Relaxed structures from a DFT study of interstitial Ta in ScAl7N8 (Cm)

They can include metastable forms and reference structures, such as a clean host or a free molecule. Learned potentials proposed many of the starting structures, and made any amorphous part.

A periodic cell (Al28N32Sc4Ta, charge +3), relaxed in r2SCAN:
65
Lattice="-5.0116 6.3218 5.4805 5.0116 6.3218 -5.4805 -5.0257 6.3218 -5.484" pbc="T T T"
Sc -0.019 12.617 -10.93
Al -0.13 11.227 -8.069
N -0.549 9.482 -7.464
Al -2.484 9.483 -7.294
Al -2.475 12.7 -7.259
N -0.565 12.748 -7.208
N -2.951 6.323 -5.456
N 2.015 6.358 -5.461
N -3.016 9.482 -5.464
Sc 0.001 9.483 -5.457
N 2.061 9.483 -5.466
N -2.951 12.642 -5.456
Al 0.104 6.354 -5.421
Al -4.978 9.482 -5.434
Sc -5.031 12.669 -5.45
N -2.565 15.804 -5.34
N -0.588 7.803 -4.501
Al -2.468 7.901 -4.55
Al 2.562 7.941 -4.51
N -5.603 7.985 -4.496
N -5.603 10.98 -4.496
Al -2.468 11.064 -4.55
N -0.588 11.162 -4.5
Al -2.198 13.998 -4.491
N -5.671 14.33 -4.399
N -5.67 17.278 -4.398
Ta -4.056 15.802 -4.102
N -3.131 4.726 -2.772
N -3.12 7.872 -2.76
N -3.12 11.093 -2.76
N -3.129 14.239 -2.771
Al -5.001 7.93 -2.746
Al 0.005 7.887 -2.736
N 1.92 7.917 -2.687
Al -5.001 11.035 -2.746
Al 0.005 11.077 -2.736
Al 0.087 4.762 -2.64
N 1.986 4.772 -2.647
Al -5.142 14.06 -2.589
Al -2.594 9.483 -2.003
N -0.691 9.482 -1.963
N -0.637 6.323 -1.909
N -5.594 9.482 -1.942
N -0.637 12.642 -1.908
Al -2.408 3.16 -1.77
N -0.512 3.161 -1.802
Al -2.51 6.34 -1.83
Al -7.475 9.482 -1.837
Al -7.487 12.586 -1.779
Al -2.509 12.625 -1.829
N -5.576 12.539 -1.727
Al -0.912 9.482 -0.15
N -2.997 6.285 0.019
Sc -5.037 9.482 0.004
N -2.838 9.482 -0.024
Al -4.908 6.289 0.059
Al -2.45 4.702 0.971
Al -2.579 7.834 1.017
Al -2.578 11.13 1.017
Al -7.209 11.29 0.989
N -5.391 7.773 1.052
N -5.391 11.192 1.052
N -3.091 4.726 2.793
Al -4.924 7.88 2.84
N -3.025 7.871 2.834

A periodic cell (Al28N32Sc4Ta, charge +3, atomic moments summing to 1.4 μB), relaxed in r2SCAN:
65
Lattice="-5.0116 6.3218 5.4805 5.0116 6.3218 -5.4805 -5.0257 6.3218 -5.484" pbc="T T T"
Al -0.173 11.213 -8.074
N -0.56 9.467 -7.476
Al -2.504 9.467 -7.298
Al -2.486 12.692 -7.267
N -0.573 12.737 -7.222
N -2.945 6.305 -5.465
N 2.001 6.348 -5.474
N -3.011 9.467 -5.464
Sc 0.005 9.467 -5.467
N 2.067 9.467 -5.456
N -2.945 12.629 -5.466
Sc -5.022 12.67 -5.458
Sc -5.022 18.907 -5.458
Al 0.088 6.341 -5.426
Al -4.967 9.467 -5.431
N -2.562 15.789 -5.37
Al -2.464 7.876 -4.557
Al -2.464 11.059 -4.557
Al -2.224 14.046 -4.552
N -0.587 7.798 -4.501
Al 2.563 7.92 -4.512
N -5.598 7.958 -4.509
N -5.599 10.975 -4.509
N -0.587 11.136 -4.502
N -5.701 14.332 -4.43
N -5.701 17.246 -4.431
Ta -4.106 15.789 -3.975
N -3.113 4.688 -2.772
N -3.116 7.849 -2.767
Al -4.999 7.914 -2.759
Al -4.998 11.02 -2.759
N -3.115 11.086 -2.767
N -3.113 14.246 -2.772
N 1.98 4.759 -2.653
Al 0.007 7.874 -2.737
N 1.919 7.904 -2.698
Al 0.008 11.06 -2.737
Al 0.078 4.754 -2.65
Al -5.184 14.043 -2.593
N -5.587 9.467 -1.965
Al -2.606 9.467 -2.016
N -0.633 6.312 -1.908
N -0.678 9.467 -1.934
N -0.633 12.622 -1.908
N -0.494 3.145 -1.799
Al -2.505 6.313 -1.841
Al -7.473 9.467 -1.83
Al -7.498 12.564 -1.787
Al -2.505 12.622 -1.841
Al -2.372 3.145 -1.732
N -5.585 12.518 -1.742
Al -0.962 9.467 -0.141
N -3.011 6.264 0.007
Sc -5.072 9.467 -0.006
N -2.865 9.467 -0.035
Al -4.924 6.271 0.055
Al -7.235 11.21 0.929
Al -2.449 4.692 0.969
N -5.4 7.753 1.046
Al -2.615 7.812 1.004
Al -2.616 11.121 1.004
N -5.4 11.181 1.046
N -3.093 4.708 2.783
Al -4.934 7.858 2.831
N -3.031 7.853 2.828

A periodic cell (Al28N32Sc4Ta, charge +1), relaxed in r2SCAN:
65
Lattice="-5.0116 6.3218 5.4805 5.0116 6.3218 -5.4805 -5.0257 6.3218 -5.484" pbc="T T T"
Al -0.145 11.243 -8.12
N -0.571 9.498 -7.492
Al -2.512 9.498 -7.327
Al -2.497 12.711 -7.289
N -0.587 12.763 -7.243
N -2.909 6.367 -5.507
N 1.945 6.379 -5.489
Al -4.993 9.49 -5.462
N -3.03 9.5 -5.486
Sc 0.004 9.498 -5.502
N 2.062 9.493 -5.477
N -2.937 12.645 -5.489
Sc -5.019 12.727 -5.463
Sc -4.99 18.882 -5.454
Al 0.039 6.371 -5.447
Al -2.469 7.916 -4.573
Al -2.474 11.085 -4.571
Al -2.278 14.099 -4.565
N -0.595 7.846 -4.515
Al 2.554 7.934 -4.545
N -5.605 7.973 -4.542
N -5.61 11.004 -4.539
N -0.597 11.154 -4.516
N -5.775 14.309 -4.437
N -5.809 17.348 -4.409
Ta -4.124 15.832 -3.994
Al -5.008 7.937 -2.787
N -3.128 7.888 -2.787
Al -0.006 7.916 -2.751
Al -5.004 11.058 -2.787
N -3.125 11.106 -2.784
N -3.092 14.216 -2.754
N -3.11 4.773 -2.742
Al 0.03 4.791 -2.663
N 1.923 4.786 -2.657
N 1.911 7.934 -2.723
Al -0.005 11.078 -2.749
Al -5.121 14.081 -2.655
N -5.577 9.498 -2.016
Al -2.629 9.496 -1.997
N -0.715 9.497 -1.967
Al -2.517 6.35 -1.853
N -0.644 6.365 -1.913
N -0.636 12.625 -1.9
Al -2.429 3.174 -1.79
N -0.536 3.173 -1.82
Al -7.467 9.496 -1.841
Al -7.494 12.615 -1.824
N -5.589 12.564 -1.781
Al -2.511 12.641 -1.844
N -2.896 9.499 -0.051
Al -0.925 9.514 -0.135
Al -4.956 6.302 0.04
N -3.049 6.293 -0.008
Sc -5.172 9.493 -0.016
N -7.463 9.475 0.055
Al -2.459 4.728 0.938
Al -7.316 11.212 0.891
Al -2.636 7.851 0.981
N -5.45 11.228 1.04
Al -2.655 11.151 0.989
N -5.431 7.759 1.051
N -3.099 4.739 2.759
Al -4.969 7.877 2.825
N -3.075 7.893 2.812

A periodic cell (Al28N32Sc4Ta, charge +1, atomic moments summing to 1.3 μB), relaxed in r2SCAN:
65
Lattice="-5.0116 6.3218 5.4805 5.0116 6.3218 -5.4805 -5.0257 6.3218 -5.484" pbc="T T T"
Al -0.122 11.214 -8.1
N -0.564 9.482 -7.467
Al -2.506 9.482 -7.309
Al -2.484 12.69 -7.282
N -0.576 12.741 -7.239
N -2.908 6.329 -5.478
N 1.971 6.362 -5.483
Al -4.992 9.482 -5.453
N -3.026 9.482 -5.471
Sc 0.006 9.482 -5.475
N 2.067 9.482 -5.478
N -2.909 12.635 -5.478
Al 0.071 6.354 -5.442
Sc -4.995 12.773 -5.445
Sc -4.995 18.834 -5.445
Al -2.469 7.894 -4.565
Al -2.47 11.07 -4.565
N -0.591 7.812 -4.522
Al 2.564 7.924 -4.536
N -5.598 7.952 -4.544
N -5.598 11.011 -4.544
N -0.591 11.151 -4.522
Al -2.234 14.073 -4.543
N -5.808 14.301 -4.371
N -5.809 17.306 -4.37
Ta -4.153 15.804 -4.113
N -3.103 4.745 -2.766
Al -5.017 7.918 -2.785
N -3.143 7.857 -2.787
Al -0.007 7.901 -2.755
Al -5.016 11.046 -2.786
N -3.143 11.107 -2.787
Al -0.007 11.063 -2.755
N -3.103 14.22 -2.766
N 1.916 7.92 -2.707
Al 0.051 4.779 -2.635
N 1.936 4.767 -2.641
Al -5.133 14.072 -2.62
N -0.785 9.482 -2.072
N -5.583 9.482 -2.007
Al -2.663 9.482 -2.017
N -0.639 6.353 -1.898
N -0.639 12.61 -1.898
Al -2.43 3.16 -1.799
N -0.536 3.16 -1.814
Al -2.512 6.339 -1.842
Al -7.485 9.482 -1.799
N -5.587 12.545 -1.759
Al -7.495 12.595 -1.801
Al -2.512 12.626 -1.842
Al -0.889 9.482 -0.232
N -2.884 9.482 -0.064
Al -4.941 6.288 0.039
N -3.04 6.28 -0.002
Sc -5.146 9.482 -0.005
N -7.392 9.482 0.12
Al -2.448 4.717 0.944
Al -7.245 11.213 0.938
Al -2.647 7.849 0.998
Al -2.648 11.115 0.998
N -5.392 7.743 1.059
N -5.391 11.22 1.059
N -3.096 4.722 2.773
Al -4.96 7.862 2.845
N -3.076 7.875 2.839

A periodic cell (Al28N32Sc4Ta, charge -1), relaxed in r2SCAN:
65
Lattice="-5.0116 6.3218 5.4805 5.0116 6.3218 -5.4805 -5.0257 6.3218 -5.484" pbc="T T T"
N -1.195 11.47 -9.567
Al 0.068 11.161 -8.193
N -0.608 9.482 -7.595
Al -2.571 9.482 -7.347
Al -2.423 12.641 -7.318
N -0.512 12.72 -7.269
Al -4.298 15.804 -5.924
Sc -0.056 9.482 -5.567
Al -0.059 6.351 -5.473
N 1.829 6.409 -5.523
Al -4.968 9.48 -5.474
N -3.015 9.48 -5.47
N 2.036 9.482 -5.467
Al -0.058 12.611 -5.472
N -2.874 12.678 -5.474
Sc -5.004 12.897 -5.448
Sc -5.009 18.71 -5.447
N -5.539 7.937 -4.597
Al -2.484 7.88 -4.564
Al 2.608 7.885 -4.612
N -5.538 11.026 -4.599
Al -2.482 11.081 -4.566
N -0.615 7.832 -4.549
N -0.614 11.13 -4.547
Al -2.402 14.214 -4.549
N -6.196 13.821 -4.091
Al -4.929 7.89 -2.836
Al 0.057 7.861 -2.822
N 1.99 7.875 -2.787
Al -4.929 11.072 -2.837
Al 0.057 11.098 -2.82
N -3.03 4.764 -2.728
N -3.047 7.924 -2.741
N -3.047 11.039 -2.744
Al -4.945 14.124 -2.711
N -3.033 14.198 -2.731
Al -0.107 4.777 -2.576
N 1.729 4.781 -2.498
Al -7.285 9.48 -2.1
N -5.469 9.481 -2.115
N -0.449 9.479 -2.079
N -0.668 6.408 -1.889
Al -2.372 9.482 -1.855
N -0.667 12.554 -1.89
Al -2.508 3.158 -1.806
N -0.637 3.16 -1.779
Al -2.522 6.366 -1.817
Al -7.436 12.641 -1.836
N -5.526 12.564 -1.789
Al -2.522 12.596 -1.818
N -7.431 9.483 -0.18
Sc -5.152 9.479 -0.094
N -3.181 6.233 -0.04
N -7.888 12.606 0.006
N -2.944 9.479 0.07
Al -2.403 4.755 0.87
Al -7.416 11.07 0.933
Ta -1.064 9.486 1.015
Al -2.982 7.687 1.121
N -5.439 7.793 1.061
N -5.435 11.168 1.058
Al -2.994 11.273 1.118
N -3.022 4.762 2.695
Al -5.117 7.864 2.906
N -3.281 7.858 2.982

A periodic cell (Al28N32Sc4Ta, charge -1, atomic moments summing to 1.2 μB), relaxed in r2SCAN:
65
Lattice="-5.0116 6.3218 5.4805 5.0116 6.3218 -5.4805 -5.0257 6.3218 -5.484" pbc="T T T"
Al -0.001 11.005 -8.231
N -0.677 9.378 -7.428
N -0.63 12.593 -7.39
Al -2.524 12.657 -7.284
Al -2.642 9.523 -7.118
Al -4.596 16.106 -5.656
N -2.844 6.389 -5.509
N 2.095 9.436 -5.459
Sc 0.021 9.489 -5.487
Al -0.254 12.466 -5.539
N -2.914 12.642 -5.453
Sc -4.94 18.847 -5.475
Al 0.018 6.345 -5.39
N 1.943 6.372 -5.442
Al -5.046 9.49 -5.402
N -3.111 9.503 -5.337
N -5.587 7.935 -4.518
Al -2.457 7.91 -4.506
N -0.577 7.852 -4.464
Al 2.582 7.895 -4.526
N -5.599 11.02 -4.497
Al -2.537 11.091 -4.466
Al -2.796 14.271 -4.542
N -4.634 14.676 -4.51
N -5.787 17.194 -4.47
N -0.681 11.061 -4.429
N -3.106 4.664 -2.813
Al -4.976 7.858 -2.77
N 1.892 4.75 -2.658
N -3.081 7.875 -2.702
Al 0.011 7.884 -2.699
N 1.923 7.9 -2.724
Al -4.945 11.017 -2.741
N -3.062 11.024 -2.656
Al 0.048 11.072 -2.702
Al 0.003 4.787 -2.625
Al -4.797 14.089 -2.624
N -2.905 14.18 -2.609
N -5.565 9.435 -2.044
Al -7.411 9.502 -1.973
Al -2.556 6.25 -1.884
N -0.674 6.343 -1.862
N -0.599 12.62 -1.894
Al -7.362 12.71 -1.899
Al -2.425 3.152 -1.796
N -0.538 3.181 -1.78
Al -2.448 9.437 -1.752
N -0.523 9.467 -1.822
Al -2.45 12.585 -1.771
N -5.45 12.539 -1.732
N -3.336 5.965 -0.196
N -7.576 9.556 -0.095
Sc -5.245 9.504 -0.027
N -3.099 9.486 0.037
Sc -0.269 6.574 0.155
Al -3.293 7.538 0.756
Al -2.46 4.707 0.916
Al -2.668 11.144 0.939
Al -7.386 11.157 0.907
N -5.241 7.698 0.971
N -5.519 11.207 1.09
Ta -1.55 8.907 1.543
N -3.042 4.787 2.716
Al -5.043 7.887 2.828
N -3.152 7.968 2.888

A periodic cell (Al28N32Sc4Ta, charge -3), relaxed in r2SCAN:
65
Lattice="-5.0116 6.3218 5.4805 5.0116 6.3218 -5.4805 -5.0257 6.3218 -5.484" pbc="T T T"
Al -0.008 11.043 -8.3
Al -2.455 12.668 -7.369
N -0.499 12.65 -7.396
Al -2.561 15.814 -7.356
N -0.687 9.627 -7.336
Al -2.519 9.644 -7.203
N -3.266 12.292 -5.84
N -3.193 16.056 -5.62
N 2.034 9.524 -5.457
Al 0.017 6.289 -5.434
N -3.047 6.353 -5.422
Al -4.974 9.537 -5.396
N -3.056 9.503 -5.369
Sc -0.049 9.551 -5.446
Al 2.509 7.921 -4.598
N -5.688 17.308 -4.554
N -0.605 7.83 -4.529
Al -2.495 7.911 -4.537
N -5.642 8.002 -4.538
Al -2.726 11.222 -4.487
N -0.623 11.339 -4.527
Ta -3.188 14.191 -4.509
N -5.614 10.942 -4.404
N -5.816 14.447 -4.389
Al -1.18 13.123 -3.97
N -3.117 4.729 -2.765
Al 0.058 4.814 -2.753
N 1.934 4.756 -2.825
Al -5.021 7.949 -2.773
N 1.919 7.923 -2.798
N -3.124 7.898 -2.747
Al 0.026 7.909 -2.744
Al -5.034 11.031 -2.66
Al 0.016 11.088 -2.737
N -3.168 10.953 -2.64
Al -5.252 14.264 -2.63
N -3.41 14.386 -2.389
N -0.635 6.363 -2.056
N -0.675 12.752 -2.058
Al -2.452 6.307 -1.972
Al -2.722 12.691 -1.979
N -5.707 9.45 -1.924
N -0.623 9.515 -1.911
Al -2.454 3.199 -1.823
N -0.498 3.244 -1.762
Al -2.552 9.445 -1.787
Al -7.486 12.626 -1.728
N -5.628 12.588 -1.741
Al -4.661 6.258 -0.213
N -2.79 6.198 -0.133
Sc -0.211 6.39 0.014
N -3.088 9.487 -0.034
Al -0.091 9.463 -0.045
N -3.055 12.641 -0.021
Sc -0.101 12.638 -0.049
Sc -5.475 9.224 0.141
Al -2.552 11.004 0.859
Al -7.514 11.102 0.93
Al -2.416 4.705 0.955
Al -2.7 7.954 0.994
N -5.637 11.133 0.987
N -4.58 7.592 1.121
N -3.118 4.806 2.724
Al -4.725 8.043 2.94
N -2.899 7.967 3.037

A periodic cell (Al28N32Sc4Ta, charge -3, atomic moments summing to 1.1 μB), relaxed in r2SCAN:
65
Lattice="-5.0116 6.3218 5.4805 5.0116 6.3218 -5.4805 -5.0257 6.3218 -5.484" pbc="T T T"
Al -0.009 11.046 -8.298
N -0.497 12.646 -7.387
N -0.688 9.625 -7.344
Al -2.461 12.705 -7.292
Al -2.562 15.79 -7.331
Al -2.519 9.643 -7.21
N -3.321 12.292 -5.762
N -3.226 16.101 -5.622
Sc -0.018 9.541 -5.463
N 2.052 9.512 -5.476
Al 0.01 6.29 -5.438
N -3.031 6.367 -5.424
Al -4.979 9.542 -5.389
N -3.055 9.497 -5.376
Al 2.515 7.919 -4.593
Ta -3.192 14.139 -4.594
N -0.6 7.84 -4.533
Al -2.487 7.916 -4.535
N -5.635 7.996 -4.536
Al -2.673 11.169 -4.498
N -0.615 11.325 -4.527
N -5.701 17.323 -4.542
N -5.624 10.941 -4.394
N -5.767 14.423 -4.415
Al -1.166 13.133 -3.954
N -3.124 4.728 -2.764
Al 0.053 4.814 -2.763
N 1.932 4.783 -2.787
Al -5.029 7.948 -2.765
N 1.913 7.918 -2.803
N -3.127 7.915 -2.746
Al 0.024 7.917 -2.746
Al -5.045 11.025 -2.652
N -3.169 10.994 -2.656
Al 0.025 11.086 -2.737
Al -5.24 14.282 -2.633
N -3.412 14.339 -2.384
N -0.655 6.364 -2.085
N -0.673 12.755 -2.06
Al -2.472 6.308 -1.987
Al -2.447 3.165 -1.878
N -5.706 9.452 -1.916
N -0.629 9.526 -1.909
Al -2.699 12.693 -1.924
Al -2.557 9.47 -1.788
N -5.624 12.598 -1.756
N -0.488 3.26 -1.749
Al -7.484 12.631 -1.736
Al -4.655 6.256 -0.213
N -2.776 6.188 -0.138
Sc -0.297 6.362 -0.034
N -3.064 9.499 -0.026
Al -0.102 9.499 -0.039
N -3.059 12.639 -0.002
Sc -0.078 12.637 -0.047
Sc -5.506 9.194 0.157
Al -2.559 11.016 0.889
Al -7.518 11.097 0.935
Al -2.424 4.685 0.959
Al -2.688 7.957 0.985
N -5.639 11.133 0.977
N -4.561 7.579 1.107
N -3.116 4.801 2.729
Al -4.733 8.067 2.923
N -2.895 7.972 3.016

A periodic cell (Al28N32Sc4Ta, charge +5), relaxed in r2SCAN:
65
Lattice="-5.0116 6.3218 5.4805 5.0116 6.3218 -5.4805 -5.0257 6.3218 -5.484" pbc="T T T"
Al 0.233 11.12 -8.163
N -0.707 9.468 -7.533
Al -2.429 12.626 -7.359
N -0.529 12.603 -7.369
Al -2.761 9.463 -7.119
Al -4.555 15.786 -5.668
N 1.862 6.413 -5.537
Al -0.111 6.47 -5.547
Sc -0.003 9.465 -5.506
N 2.068 9.464 -5.497
Al -0.105 12.463 -5.545
Sc -4.977 12.638 -5.474
N -2.872 12.606 -5.498
N -2.684 15.786 -5.506
Al -5.046 9.465 -5.378
N -3.109 9.466 -5.355
Al 2.545 7.895 -4.566
N -5.61 7.93 -4.512
Al -2.482 7.9 -4.478
N -0.621 7.866 -4.483
N -5.611 11 -4.512
Al -2.482 11.032 -4.479
N -0.621 11.065 -4.484
Al -2.352 14.112 -4.526
N -5.333 14.422 -4.509
N -5.318 17.156 -4.51
N 1.951 4.669 -2.766
Al -4.944 7.884 -2.772
Al 0.05 7.877 -2.751
N 1.948 7.854 -2.755
Al -4.944 11.045 -2.772
Al 0.05 11.052 -2.751
N -2.929 4.715 -2.733
N -3.051 7.901 -2.67
N -3.051 11.03 -2.67
Al -4.784 14.136 -2.686
N -2.933 14.217 -2.733
Al -0.037 4.747 -2.625
N -5.591 9.465 -2.063
Al -7.444 9.466 -2.026
N -0.584 6.331 -1.902
Al -7.44 12.628 -1.882
N -5.541 12.65 -1.891
N -0.586 12.6 -1.904
Al -2.369 3.143 -1.792
N -0.466 3.144 -1.779
Al -2.457 6.333 -1.811
Al -2.403 9.466 -1.798
N -0.462 9.465 -1.793
Al -2.46 12.599 -1.811
N -3.146 6.198 -0.056
Sc -5.362 9.466 -0.121
Sc -9.987 12.617 0.003
N -7.881 12.648 -0.019
N -3.054 9.469 0.12
Al -2.467 4.712 0.913
Al -3.423 7.708 0.88
Al -3.431 11.226 0.879
N -5.379 7.721 0.98
Al -7.367 11.139 0.952
N -5.382 11.211 0.979
Ta -1.499 9.477 1.542
N -3.063 4.755 2.724
N -3.062 7.939 2.716
Al -5.045 7.862 2.855

A periodic cell (Al28N32Sc4Ta, charge -2, atomic moments summing to 0.6 μB), relaxed in r2SCAN:
65
Lattice="-5.0116 6.3218 5.4805 5.0116 6.3218 -5.4805 -5.0257 6.3218 -5.484" pbc="T T T"
Al -0.007 11.058 -8.287
N -0.51 12.656 -7.374
Al -2.563 15.809 -7.35
N -0.685 9.632 -7.344
Al -2.471 12.67 -7.325
Al -2.515 9.639 -7.217
N -3.291 12.363 -5.755
N -3.235 16.017 -5.608
N 1.951 6.319 -5.474
Sc -0.038 9.549 -5.455
N 2.035 9.516 -5.459
N -3.048 6.344 -5.434
Al 0.008 6.286 -5.443
Al -4.984 9.53 -5.4
N -3.059 9.497 -5.387
Al 2.506 7.923 -4.579
N -0.611 7.832 -4.545
Al -2.499 7.903 -4.545
N -5.644 8.001 -4.53
Al -2.682 11.175 -4.516
N -0.627 11.338 -4.524
Ta -3.193 14.201 -4.51
N -5.703 17.343 -4.534
N -5.617 10.936 -4.403
N -5.743 14.434 -4.439
Al -1.168 13.134 -3.964
N -3.118 4.718 -2.768
Al 0.043 4.807 -2.76
N 1.922 4.772 -2.793
Al -5.026 7.948 -2.765
N -3.127 7.907 -2.752
Al 0.012 7.91 -2.771
N 1.908 7.916 -2.777
Al -5.036 11.025 -2.657
N -3.159 11.001 -2.667
Al 0.021 11.082 -2.735
Al -5.261 14.282 -2.631
N -3.416 14.35 -2.391
N -0.64 6.365 -2.066
N -0.666 12.754 -2.064
Al -2.461 6.306 -1.986
N -5.707 9.453 -1.912
N -0.624 9.513 -1.906
Al -2.693 12.699 -1.916
Al -2.46 3.176 -1.83
N -0.499 3.232 -1.77
Al -2.555 9.466 -1.804
N -5.62 12.594 -1.761
Al -7.479 12.619 -1.739
Al -4.645 6.25 -0.211
N -2.775 6.194 -0.133
Sc -0.097 12.653 -0.051
Sc -0.273 6.343 -0.016
N -3.06 9.493 -0.035
Al -0.137 9.534 -0.038
Sc -5.437 9.23 0.135
Al -2.564 11.013 0.886
Al -7.525 11.086 0.923
Al -2.42 4.69 0.961
Al -2.678 7.947 0.976
N -5.645 11.125 0.976
N -4.568 7.586 1.113
N -3.118 4.797 2.729
Al -4.699 8.043 2.936
N -2.864 7.963 3.006

A periodic cell (Al28N32Sc4Ta, atomic moments summing to 0.6 μB), relaxed in r2SCAN:
65
Lattice="-5.0116 6.3218 5.4805 5.0116 6.3218 -5.4805 -5.0257 6.3218 -5.484" pbc="T T T"
Al -0.13 11.231 -8.109
N -0.574 9.499 -7.469
Al -2.517 9.5 -7.319
Al -2.491 12.702 -7.292
N -0.584 12.76 -7.246
N -2.869 6.383 -5.512
N 1.933 6.375 -5.487
Al -4.997 9.488 -5.459
N -3.032 9.502 -5.477
Sc 0.017 9.497 -5.487
N 2.076 9.492 -5.473
N -2.896 12.637 -5.489
Sc -4.984 12.809 -5.451
Al 0.03 6.367 -5.449
Sc -4.95 18.787 -5.44
N -5.592 7.944 -4.56
Al -2.464 7.92 -4.571
N -5.595 11.031 -4.56
Al -2.467 11.084 -4.569
Al -2.272 14.111 -4.568
N -0.589 7.844 -4.519
Al 2.568 7.921 -4.55
N -0.59 11.154 -4.518
N -5.839 14.309 -4.393
N -5.867 17.344 -4.355
Ta -4.154 15.833 -4.055
Al -5.013 7.929 -2.802
N -3.139 7.876 -2.792
Al -0.009 7.92 -2.753
Al -5.008 11.066 -2.802
N -3.134 11.119 -2.79
N -3.106 4.77 -2.731
N 1.914 7.932 -2.722
Al -0.005 11.071 -2.749
Al -5.113 14.099 -2.652
N -3.084 14.219 -2.742
Al 0.017 4.797 -2.649
N 1.899 4.783 -2.64
N -5.569 9.499 -2.041
Al -2.661 9.496 -2.004
N -0.777 9.495 -2.046
N -0.644 6.378 -1.898
N -0.634 12.61 -1.886
Al -2.434 3.175 -1.8
N -0.544 3.172 -1.816
Al -2.517 6.351 -1.844
Al -7.469 9.497 -1.827
Al -7.488 12.625 -1.827
N -5.583 12.571 -1.789
Al -2.508 12.64 -1.835
Al -0.883 9.518 -0.194
N -2.902 9.502 -0.068
Al -4.964 6.305 0.041
N -3.063 6.296 -0.007
Sc -5.189 9.496 -0.016
N -7.364 9.474 0.054
Al -2.446 4.74 0.931
Al -7.33 11.2 0.881
Al -2.664 7.868 0.984
Al -2.68 11.134 0.997
N -5.415 7.752 1.066
N -5.449 11.238 1.054
N -3.092 4.742 2.757
Al -4.978 7.868 2.845
N -3.093 7.898 2.825

A periodic cell (Al28N32Sc4Ta, charge +2, atomic moments summing to 0.7 μB), relaxed in r2SCAN:
65
Lattice="-5.0116 6.3218 5.4805 5.0116 6.3218 -5.4805 -5.0257 6.3218 -5.484" pbc="T T T"
Al -0.118 11.232 -8.089
N -0.547 9.482 -7.478
Al -2.489 9.482 -7.299
Al -2.473 12.697 -7.264
N -0.564 12.747 -7.219
N -2.923 6.325 -5.46
N 1.995 6.366 -5.466
N -3.006 9.482 -5.461
Sc 0.013 9.482 -5.473
N 2.074 9.482 -5.458
N -2.923 12.64 -5.46
Al 0.088 6.358 -5.422
Al -4.968 9.482 -5.433
Sc -5.005 12.704 -5.441
Sc -5.005 18.905 -5.441
N -0.579 7.819 -4.496
Al -2.456 7.894 -4.549
Al 2.569 7.934 -4.511
N -5.592 7.973 -4.508
N -5.592 10.991 -4.508
Al -2.456 11.07 -4.549
N -0.579 11.146 -4.497
Al -2.225 14.065 -4.531
N -5.741 14.31 -4.402
N -5.741 17.299 -4.403
Ta -4.107 15.805 -4.025
Al -4.993 7.927 -2.756
N -3.112 7.868 -2.762
Al -4.993 11.038 -2.756
N -3.112 11.097 -2.762
N -3.093 4.736 -2.749
Al 0.012 7.896 -2.73
N 1.927 7.92 -2.69
Al 0.012 11.069 -2.73
N -3.093 14.229 -2.749
Al 0.075 4.774 -2.635
N 1.969 4.771 -2.64
Al -5.13 14.054 -2.608
N -5.573 9.482 -1.968
Al -2.61 9.482 -1.992
N -0.7 9.482 -1.955
N -0.624 6.34 -1.892
N -0.624 12.625 -1.892
Al -2.393 3.16 -1.76
N -0.504 3.161 -1.797
Al -2.497 6.333 -1.83
Al -7.462 9.482 -1.81
Al -7.485 12.589 -1.783
Al -2.497 12.632 -1.83
N -5.575 12.54 -1.738
Al -0.93 9.482 -0.138
N -3.017 6.277 0.015
Sc -5.104 9.482 0.011
N -2.87 9.482 -0.028
Al -4.924 6.285 0.059
N -7.481 9.482 0.117
Al -7.237 11.222 0.95
Al -2.442 4.709 0.969
Al -2.615 7.831 1.012
Al -2.615 11.134 1.012
N -5.394 7.754 1.063
N -5.394 11.211 1.062
N -3.084 4.723 2.791
Al -4.937 7.869 2.845
N -3.043 7.872 2.841

A periodic cell (Al28N32Sc4Ta, charge +2, atomic moments summing to 2 μB), relaxed in r2SCAN:
65
Lattice="-5.0116 6.3218 5.4805 5.0116 6.3218 -5.4805 -5.0257 6.3218 -5.484" pbc="T T T"
Al -0.129 11.215 -8.073
N -0.559 9.482 -7.46
Al -2.499 9.482 -7.289
Al -2.473 12.7 -7.262
N -0.562 12.744 -7.224
N -2.907 6.32 -5.457
N 1.993 6.368 -5.469
N -3.008 9.482 -5.452
Sc 0.021 9.482 -5.462
N 2.084 9.482 -5.456
N -2.907 12.645 -5.457
Al 0.088 6.361 -5.422
Al -4.967 9.482 -5.429
Sc -4.992 12.738 -5.437
Sc -4.992 18.871 -5.437
Al -2.453 7.89 -4.551
Al -2.453 11.074 -4.551
N -0.576 7.82 -4.495
Al 2.577 7.929 -4.514
N -5.584 7.956 -4.519
N -5.583 11.008 -4.519
N -0.576 11.145 -4.495
Al -2.211 14.082 -4.537
N -5.767 14.335 -4.397
N -5.767 17.274 -4.397
Ta -4.143 15.804 -4.038
N -3.09 4.715 -2.757
Al -4.99 7.92 -2.765
N -3.111 7.857 -2.767
Al -4.99 11.045 -2.765
N -3.111 11.108 -2.767
N -3.09 14.25 -2.757
Al 0.013 7.898 -2.729
N 1.93 7.921 -2.692
Al 0.013 11.066 -2.729
Al 0.076 4.777 -2.625
N 1.967 4.773 -2.629
Al -5.141 14.071 -2.592
N -5.559 9.482 -1.989
Al -2.632 9.482 -2.004
N -0.713 9.482 -1.959
N -0.62 6.344 -1.885
N -0.62 12.621 -1.885
Al -2.382 3.161 -1.755
N -0.5 3.16 -1.792
Al -2.494 6.328 -1.829
Al -7.452 9.482 -1.813
Al -7.484 12.586 -1.781
Al -2.494 12.637 -1.829
N -5.573 12.543 -1.744
Al -0.971 9.482 -0.15
N -3.019 6.275 0.011
Sc -5.124 9.482 0.004
N -2.891 9.482 -0.038
Al -4.923 6.282 0.059
N -7.435 9.482 0.106
Al -7.223 11.205 0.943
Al -2.435 4.713 0.966
Al -2.646 7.835 1.016
Al -2.646 11.129 1.016
N -5.374 7.75 1.068
N -5.374 11.214 1.068
N -3.081 4.722 2.788
Al -4.935 7.866 2.856
N -3.045 7.87 2.852
